Relaxed structures from a DFT study of Mo substituting for Si at the coincidence interface of tetragonal MoSi2(110) with Ta-terminated WC-type TaN(0001)

They can include metastable forms and reference structures, such as a clean host or a free molecule. Learned potentials proposed many of the starting structures, and made any amorphous part.

A periodic cell (Mo25N27Si47Ta36), relaxed in r2SCAN with the first 30 atoms held:
135
Lattice="9.0347 0 0 4.4959 7.8367 0 -0.1181 0.2051 24.6637" pbc="T T T"
Si 6.396 1.415 0.064
Si 6.456 6.654 0.063
N 3.025 5.264 20.648
N 9.002 5.301 20.585
N 1.533 2.676 20.651
N 4.552 2.669 20.668
N 7.564 2.652 20.658
N 6.036 5.262 20.691
N 4.522 7.891 20.704
N 7.547 7.896 20.689
N 10.575 7.888 20.663
Ta 10.449 4.485 22.004
Ta 9.118 1.787 22.111
Ta 3.07 1.867 22.112
Ta 4.491 4.326 22.139
Ta 7.537 4.374 22.051
Ta 9.072 7.039 22.062
Ta 12.073 6.965 22.113
Ta 6.097 1.79 22.206
Ta 6.049 6.993 22.217
Si 8.618 5.545 24.273
Si 1.763 1.58 24.407
Si 4.114 2.877 24.397
Si 8.509 3.006 24.384
Si 4.082 5.661 24.409
Si 10.723 6.897 24.375
Mo 4.014 0.326 24.519
Mo 8.524 0.362 24.508
Mo 10.94 4.186 24.495
Mo 6.291 4.3 24.497
Si 9.835 3.407 2.023
Si 3.035 4.701 2.047
Si 0.775 0.795 2.067
Si 5.268 0.774 2.138
Mo 3.042 2.087 2.095
Mo 7.565 2.116 2.09
Si 5.29 3.411 2.057
Si 7.552 4.709 2.054
Mo 5.276 6.015 2.103
Mo 9.817 6.007 2.055
Si 7.568 7.333 2.138
Si 12.065 7.327 2.061
Mo 8.7 0.15 4.342
Si 1.927 1.462 4.347
Si 4.142 2.743 4.342
Mo 6.42 4.057 4.332
Mo 10.938 4.067 4.35
Si 8.702 5.371 4.299
Si 10.942 6.671 4.276
Mo 4.176 0.133 4.37
Si 6.452 1.46 4.359
Si 8.686 2.748 4.352
Si 4.169 5.372 4.358
Si 6.396 6.669 4.357
Si 7.467 4.685 6.481
Mo 9.869 6.066 6.514
Si 0.787 0.796 6.616
Si 5.296 0.805 6.623
Mo 3.035 2.102 6.635
Mo 7.559 2.096 6.616
Si 5.286 3.399 6.61
Si 9.822 3.424 6.642
Si 3.046 4.699 6.608
Mo 5.285 6.023 6.615
Si 12.098 7.346 6.592
Si 7.554 7.328 6.665
Mo 8.698 5.264 8.601
Si 10.917 6.662 8.832
Mo 4.177 0.148 8.908
Mo 8.707 0.126 8.872
Si 6.423 1.434 8.896
Si 4.167 2.737 8.921
Mo 6.39 4.019 8.879
Mo 10.961 4.058 8.897
Si 4.174 5.353 8.899
Si 1.929 1.447 8.95
Si 8.674 2.666 8.973
Si 6.407 6.668 8.965
Si 7.55 4.806 10.872
Si 12.015 7.308 10.908
Mo 7.54 2.015 11.144
Mo 3.026 2.247 11.127
Mo 9.752 5.994 11.102
Mo 5.289 5.996 11.156
Si 0.808 0.718 11.294
Si 5.26 0.699 11.276
Si 5.403 3.391 11.25
Si 9.695 3.406 11.269
Si 2.992 4.811 11.252
Si 7.541 7.402 11.411
Ta 7.521 4.423 13.395
Ta 12.075 7.056 13.428
Ta 6.002 1.833 13.526
Ta 9.071 1.843 13.543
Ta 4.43 4.398 13.498
Ta 10.627 4.394 13.522
Ta 3.029 1.641 13.621
Ta 5.983 7.009 13.599
Ta 9.08 7.016 13.575
N 7.541 2.658 14.934
N 6.022 5.271 14.948
N 9.051 5.273 14.943
N 1.536 2.654 14.986
N 4.516 2.661 14.984
N 3.03 5.28 14.966
N 7.53 7.831 15.047
N 4.51 7.899 14.981
N 10.554 7.908 14.97
Ta 3.031 1.781 16.416
Ta 6.041 1.794 16.388
Ta 9.056 1.794 16.39
Ta 4.531 4.399 16.379
Ta 7.54 4.399 16.351
Ta 10.552 4.402 16.369
Ta 6.027 7.005 16.417
Ta 9.044 7.007 16.399
Ta 12.053 7.022 16.371
N 1.524 2.66 17.819
N 4.544 2.661 17.831
N 7.545 2.661 17.811
N 3.027 5.28 17.804
N 6.034 5.272 17.818
N 9.04 5.269 17.794
N 4.52 7.884 17.827
N 7.528 7.882 17.84
N 10.555 7.892 17.817
Ta 7.537 4.405 19.221
Ta 10.55 4.407 19.217
Ta 9.04 7.023 19.235
Ta 12.059 7.014 19.248
Ta 3.035 1.791 19.265
Ta 6.055 1.79 19.265
Ta 9.063 1.791 19.251
Ta 4.534 4.406 19.256
Ta 6.031 7.016 19.283

A slab (Mo25N27Si47Ta36), relaxed in r2SCAN with the first 30 atoms held:
135
Lattice="9.0347 0 0 4.4959 7.8367 0 0 0 35.28" pbc="T T F"
N 6.079 0.051 13.647
N 7.564 2.652 13.641
N 10.568 2.676 13.634
N 3.025 5.264 13.631
N 9.002 5.301 13.569
N 3.051 0.059 13.673
N 9.061 0.054 13.688
N 4.552 2.669 13.652
N 6.036 5.262 13.674
Ta 7.537 4.374 15.035
Ta 10.449 4.485 14.988
Ta 9.072 7.039 15.046
Ta 9.118 1.787 15.095
Ta 3.07 1.867 15.096
Ta 4.491 4.326 15.123
Ta 12.073 6.965 15.097
Ta 6.097 1.79 15.19
Ta 6.049 6.993 15.201
Si 8.618 5.545 17.257
Si 1.763 1.58 17.391
Si 4.114 2.877 17.381
Si 8.509 3.006 17.367
Si 4.082 5.661 17.393
Si 10.723 6.897 17.359
Mo 4.014 0.326 17.503
Mo 8.524 0.362 17.492
Mo 10.94 4.186 17.479
Mo 6.291 4.3 17.481
Si 6.278 1.62 17.712
Si 6.337 6.859 17.71
Ta 3.038 1.795 6.508
Ta 6.049 1.796 6.507
Ta 9.061 1.794 6.506
Ta 4.537 4.408 6.508
Ta 7.546 4.407 6.503
Ta 10.56 4.407 6.5
Ta 6.034 7.02 6.509
Ta 9.046 7.021 6.503
Ta 12.059 7.02 6.506
N 0.031 0.053 7.975
N 3.039 0.054 7.974
N 6.055 0.055 7.972
N 1.529 2.663 7.97
N 4.541 2.665 7.975
N 7.552 2.664 7.971
N 3.03 5.279 7.97
N 6.037 5.28 7.973
N 9.05 5.279 7.965
Ta 10.559 4.407 9.349
Ta 3.037 1.794 9.363
Ta 6.049 1.794 9.364
Ta 9.06 1.793 9.361
Ta 4.536 4.407 9.363
Ta 7.545 4.407 9.353
Ta 6.033 7.02 9.369
Ta 9.045 7.021 9.354
Ta 12.058 7.02 9.361
N 0.035 0.051 10.81
N 3.035 0.054 10.807
N 6.056 0.059 10.803
N 1.53 2.661 10.796
N 4.545 2.662 10.811
N 7.548 2.659 10.801
N 3.031 5.278 10.796
N 6.034 5.284 10.806
N 9.047 5.28 10.782
Ta 3.037 1.793 12.238
Ta 6.055 1.791 12.248
Ta 9.066 1.792 12.231
Ta 4.535 4.407 12.24
Ta 7.538 4.409 12.208
Ta 10.551 4.409 12.199
Ta 9.039 7.026 12.212
Ta 12.061 7.015 12.232
Ta 6.034 7.02 12.259
Si 0.654 0.996 19.723
Mo 2.923 2.289 19.725
Mo 7.448 2.316 19.731
Si 5.177 3.615 19.724
Si 9.713 3.608 19.68
Si 2.915 4.904 19.702
Si 7.436 4.913 19.717
Mo 5.154 6.217 19.745
Mo 9.693 6.207 19.699
Si 11.935 7.524 19.729
Si 5.152 0.976 19.791
Si 7.445 7.533 19.791
Mo 4.057 0.336 21.996
Mo 8.57 0.343 21.988
Si 1.803 1.657 21.99
Si 6.327 1.658 22.008
Si 4.034 2.949 21.994
Si 8.563 2.952 22.007
Mo 6.307 4.261 21.986
Mo 10.821 4.26 21.98
Si 4.046 5.569 22.011
Si 8.575 5.566 21.993
Si 6.282 6.864 22.011
Si 10.802 6.858 21.991
Mo 2.926 2.294 24.244
Mo 7.439 2.301 24.25
Mo 5.172 6.22 24.249
Mo 9.684 6.225 24.246
Si 0.66 0.992 24.263
Si 5.173 0.987 24.259
Si 5.185 3.613 24.266
Si 9.702 3.611 24.26
Si 2.901 4.904 24.256
Si 7.427 4.908 24.263
Si 7.436 7.53 24.281
Si 11.951 7.528 24.266
Mo 4.045 0.335 26.533
Mo 8.566 0.342 26.494
Si 8.553 2.945 26.531
Si 4.035 2.954 26.535
Mo 6.301 4.252 26.494
Mo 10.821 4.259 26.478
Si 4.053 5.572 26.519
Si 6.277 6.86 26.549
Si 10.808 6.859 26.535
Si 6.314 1.648 26.551
Si 1.794 1.65 26.573
Si 8.562 5.564 26.573
Mo 2.912 2.302 28.704
Mo 7.434 2.297 28.673
Si 9.699 3.609 28.739
Si 2.893 4.9 28.713
Mo 5.169 6.218 28.689
Mo 9.684 6.21 28.704
Si 5.213 3.603 28.771
Si 11.957 7.558 28.771
Si 0.622 0.981 28.908
Si 5.172 0.987 28.928
Si 7.398 4.881 28.908
Mo 7.437 7.532 28.895

A slab (Mo25N27Si47Ta36), relaxed in r2SCAN with the first 30 atoms held:
135
Lattice="9.0347 0 0 4.4959 7.8367 0 0 0 35.28" pbc="T T F"
N 6.079 0.051 13.647
N 7.564 2.652 13.641
N 10.568 2.676 13.634
N 3.025 5.264 13.631
N 9.002 5.301 13.569
N 3.051 0.059 13.673
N 9.061 0.054 13.688
N 4.552 2.669 13.652
N 6.036 5.262 13.674
Ta 7.537 4.374 15.035
Ta 10.449 4.485 14.988
Ta 9.072 7.039 15.046
Ta 9.118 1.787 15.095
Ta 3.07 1.867 15.096
Ta 4.491 4.326 15.123
Ta 12.073 6.965 15.097
Ta 6.097 1.79 15.19
Ta 6.049 6.993 15.201
Si 8.618 5.545 17.257
Si 1.763 1.58 17.391
Si 4.114 2.877 17.381
Si 8.509 3.006 17.367
Si 4.082 5.661 17.393
Si 10.723 6.897 17.359
Mo 4.014 0.326 17.503
Mo 8.524 0.362 17.492
Mo 10.94 4.186 17.479
Mo 6.291 4.3 17.481
Si 6.278 1.62 17.712
Si 6.337 6.859 17.71
Mo 3.04 0.057 4.604
Ta 3.038 1.784 6.506
Ta 6.042 1.792 6.494
Ta 9.065 1.791 6.493
Ta 4.541 4.404 6.498
Ta 7.546 4.413 6.489
Ta 10.554 4.404 6.491
Ta 6.043 7.026 6.507
Ta 9.035 7.027 6.501
Ta 12.059 7.027 6.497
N 7.551 2.664 7.94
N 3.039 0.055 7.985
N 6.076 0.08 7.976
N 9.043 0.078 7.979
N 4.574 2.672 7.98
N 10.53 2.671 7.974
N 6.047 5.248 7.978
N 9.039 5.246 7.969
N 3.029 5.279 7.962
Ta 7.545 4.405 9.35
Ta 10.556 4.406 9.347
Ta 3.038 1.797 9.367
Ta 6.051 1.796 9.36
Ta 9.058 1.795 9.357
Ta 4.538 4.405 9.361
Ta 6.031 7.019 9.373
Ta 9.047 7.02 9.359
Ta 12.058 7.023 9.359
N 0.034 0.051 10.812
N 3.035 0.053 10.807
N 6.057 0.059 10.804
N 1.529 2.662 10.798
N 4.546 2.662 10.813
N 7.548 2.659 10.799
N 3.031 5.278 10.799
N 6.034 5.283 10.808
N 9.046 5.279 10.784
Ta 3.037 1.793 12.236
Ta 6.056 1.791 12.246
Ta 9.066 1.792 12.23
Ta 4.535 4.407 12.239
Ta 7.538 4.409 12.207
Ta 10.551 4.409 12.198
Ta 9.04 7.026 12.21
Ta 12.061 7.015 12.231
Ta 6.033 7.019 12.258
Si 0.653 0.996 19.724
Mo 2.923 2.288 19.721
Mo 7.448 2.316 19.729
Si 5.176 3.614 19.727
Si 9.712 3.608 19.682
Si 2.915 4.904 19.704
Si 7.436 4.913 19.718
Mo 5.153 6.217 19.743
Mo 9.692 6.207 19.696
Si 11.934 7.523 19.732
Si 5.152 0.976 19.791
Si 7.443 7.532 19.794
Mo 4.055 0.335 21.994
Mo 8.568 0.341 21.984
Si 1.801 1.657 21.994
Si 6.323 1.656 22.01
Si 4.032 2.948 21.994
Si 8.564 2.952 22.005
Mo 6.304 4.261 21.982
Mo 10.82 4.26 21.973
Si 4.045 5.568 22.017
Si 8.573 5.565 21.997
Si 6.279 6.863 22.014
Si 10.8 6.857 21.991
Mo 2.915 2.305 24.237
Mo 7.443 2.303 24.232
Mo 9.688 6.21 24.239
Si 0.663 0.992 24.271
Si 5.169 0.985 24.285
Si 5.182 3.61 24.259
Si 9.706 3.613 24.262
Si 2.903 4.905 24.268
Si 7.428 4.911 24.27
Mo 5.172 6.22 24.255
Si 7.43 7.527 24.269
Si 11.947 7.527 24.258
Mo 8.566 0.344 26.483
Mo 4.081 0.355 26.454
Si 6.317 1.65 26.515
Si 4.027 2.942 26.55
Si 8.563 2.951 26.519
Mo 6.303 4.251 26.483
Mo 10.823 4.259 26.496
Si 1.823 1.623 26.577
Si 4.067 5.58 26.552
Si 8.553 5.602 26.577
Si 6.301 6.874 26.59
Si 10.794 6.857 26.55
Mo 7.42 2.289 28.641
Si 5.161 0.98 28.718
Mo 2.898 2.312 28.719
Si 5.212 3.598 28.749
Si 2.901 4.904 28.736
Mo 5.179 6.223 28.71
Mo 9.686 6.191 28.719
Si 11.952 7.559 28.75
Si 0.608 1.008 28.784
Si 9.667 3.59 28.752
Si 7.415 4.854 28.784
